Relaxed structures from a DFT study of perovskite SrTiO3 with 1 Ge for Ti in 4 formula units; stress-free

They can include metastable forms, forms that only their symmetry keeps from distorting, and reference structures, such as a clean host or a free molecule. Many lattices were held, and may come from another functional. Learned potentials proposed many of the starting structures, and made any amorphous part.

A crystal, started in the perovskite structure (GeSr4Ti3O12), relaxed in PBEsol with the lattice free:
{"group": "P4/m", "cell": {"a": 5.461, "c": 7.756}, "sites": [["Ge", "1d", 0.5, 0.5, 0.5], ["O", "2g", 0, 0, 0.2507], ["O", "2h", 0.5, 0.5, 0.2539], ["O", "4j", 0.2254, 0.7251, 0], ["O", "4k", 0.2431, 0.2637, 0.5], ["Sr", "4i", 0, 0.5, 0.2524], ["Ti", "1a", 0, 0, 0], ["Ti", "1b", 0, 0, 0.5], ["Ti", "1c", 0.5, 0.5, 0]]}

A crystal, started in the perovskite structure (GeSr4Ti3O12), relaxed in r2SCAN+rVV10 with the lattice free:
{"group": "P4/m", "cell": {"a": 5.471, "c": 7.751}, "sites": [["Ge", "1d", 0.5, 0.5, 0.5], ["O", "2g", 0, 0, 0.2509], ["O", "2h", 0.5, 0.5, 0.2546], ["O", "4j", 0.2342, 0.7338, 0], ["O", "4k", 0.2488, 0.2589, 0.5], ["Sr", "4i", 0, 0.5, 0.2523], ["Ti", "1a", 0, 0, 0], ["Ti", "1b", 0, 0, 0.5], ["Ti", "1c", 0.5, 0.5, 0]]}

A crystal, started in the perovskite structure (GeSr4Ti3O12), relaxed in LDA with the lattice free:
{"group": "P4/m", "cell": {"a": 5.409, "c": 7.692}, "sites": [["Ge", "1d", 0.5, 0.5, 0.5], ["O", "2g", 0, 0, 0.2506], ["O", "2h", 0.5, 0.5, 0.2539], ["O", "4j", 0.2217, 0.7214, 0], ["O", "4k", 0.2422, 0.2649, 0.5], ["Sr", "4i", 0, 0.5, 0.2526], ["Ti", "1a", 0, 0, 0], ["Ti", "1b", 0, 0, 0.5], ["Ti", "1c", 0.5, 0.5, 0]]}
